Relaxed structures: I4/mmm In(001) on P42/mnm MgTa2O6(100)

4 cells of In(001) on 1 of MgTa2O6(100), with [110] along [010]; the film is strained by +0.6% and −1.9% in the plane and +1.8% along its normal. The learned potential PET-MAD placed the film on the substrate, for up to three pairs of terminations. DFT then relaxed up to 6 Å on each side of the interface, with the rest of the substrate held and the rest of the film rigid, and the same atoms of each slab alone.

The interface (In20Mg8O48Ta16), relaxed in r2SCAN+rVV10:
92
Lattice="4.7057 0 0 0 9.1756 0 0 0 44.8" pbc="T T F"
O 2.829 2.908 6.975
O 2.824 6.266 6.972
O 3.132 0 7.109
Mg 2.354 4.588 7.95
Ta 2.459 1.528 8.08
Ta 2.459 7.645 8.078
O 1.206 9.173 8.696
O 1.237 2.949 8.934
O 1.24 6.227 8.939
O 3.691 1.589 9.489
O 3.742 4.588 9.521
O 3.692 7.586 9.487
Mg 0.037 -0.001 10.366
Ta 0.013 3.071 10.397
Ta 0.014 6.106 10.398
O 0.942 1.605 11.33
O 0.9 4.588 11.286
O 0.941 7.571 11.332
O 3.284 2.977 11.805
O 3.283 6.199 11.805
O 3.244 0 11.854
Ta 2.353 1.539 12.75
Mg 2.353 4.588 12.75
Ta 2.353 7.637 12.75
O 1.456 0 13.647
O 1.403 2.984 13.701
O 1.403 6.192 13.701
O 3.756 1.604 14.153
O 3.809 4.588 14.207
O 3.756 7.571 14.153
Mg 0 0 15.103
Ta 0 3.049 15.103
Ta 0 6.127 15.103
O 0.897 4.588 16
O 0.95 1.604 16.053
O 0.95 7.571 16.053
O 3.303 2.984 16.506
O 3.303 6.192 16.506
O 3.25 0 16.559
Ta 2.353 1.539 17.456
Mg 2.353 4.588 17.456
Ta 2.353 7.637 17.456
O 1.456 0 18.353
O 1.403 2.984 18.406
O 1.403 6.192 18.406
O 3.756 1.604 18.859
O 3.809 4.588 18.912
O 3.756 7.571 18.859
Mg 0 0 19.809
Ta 0 3.049 19.809
Ta 0 6.127 19.809
O 0.888 4.588 20.718
O 0.938 1.608 20.766
O 0.938 7.568 20.766
O 3.258 0 21.304
O 3.303 2.975 21.259
O 3.303 6.201 21.258
Ta 2.353 1.52 22.163
Mg 2.368 4.588 22.171
Ta 2.354 7.656 22.162
O 1.388 0 23.061
O 1.312 2.997 23.085
O 1.313 6.179 23.084
O 3.585 1.634 23.675
O 3.586 7.542 23.674
O 3.572 4.588 23.829
Ta 0.069 3.061 24.474
Ta 0.069 6.114 24.472
Mg 4.691 -0.001 24.581
O 0.799 4.588 25.424
O 0.529 1.682 25.621
O 0.528 7.491 25.621
In 0.851 2.008 27.994
In 0.855 7.149 27.992
In 3.137 4.573 28.066
In 3.198 9.165 28.583
In 0.845 4.571 30.426
In 3.225 2.402 30.654
In 3.228 6.74 30.653
In 0.881 9.155 30.85
In 0.935 2.26 33.07
In 3.288 4.554 33.07
In 0.935 6.848 33.07
In 3.288 9.142 33.07
In 3.287 2.254 35.433
In 0.934 4.548 35.433
In 3.287 6.842 35.433
In 0.934 9.136 35.433
In 0.934 2.257 37.814
In 3.287 4.551 37.814
In 0.934 6.845 37.814
In 3.287 9.139 37.814

The strained slab of I4/mmm In(001) alone (In20), relaxed in r2SCAN+rVV10:
20
Lattice="4.7057 0 0 0 9.1756 0 0 0 23.04" pbc="T T F"
In 0.831 2.271 6.776
In 3.183 4.565 6.776
In 0.831 6.859 6.776
In 3.183 9.152 6.776
In 3.184 2.269 9.157
In 0.831 4.563 9.157
In 3.184 6.857 9.157
In 0.831 9.151 9.157
In 0.833 2.271 11.52
In 3.186 4.565 11.52
In 0.833 6.859 11.52
In 3.186 9.153 11.52
In 3.185 2.265 13.883
In 0.832 4.559 13.883
In 3.185 6.853 13.883
In 0.832 9.147 13.883
In 0.832 2.268 16.264
In 3.185 4.562 16.264
In 0.832 6.856 16.264
In 3.185 9.15 16.264
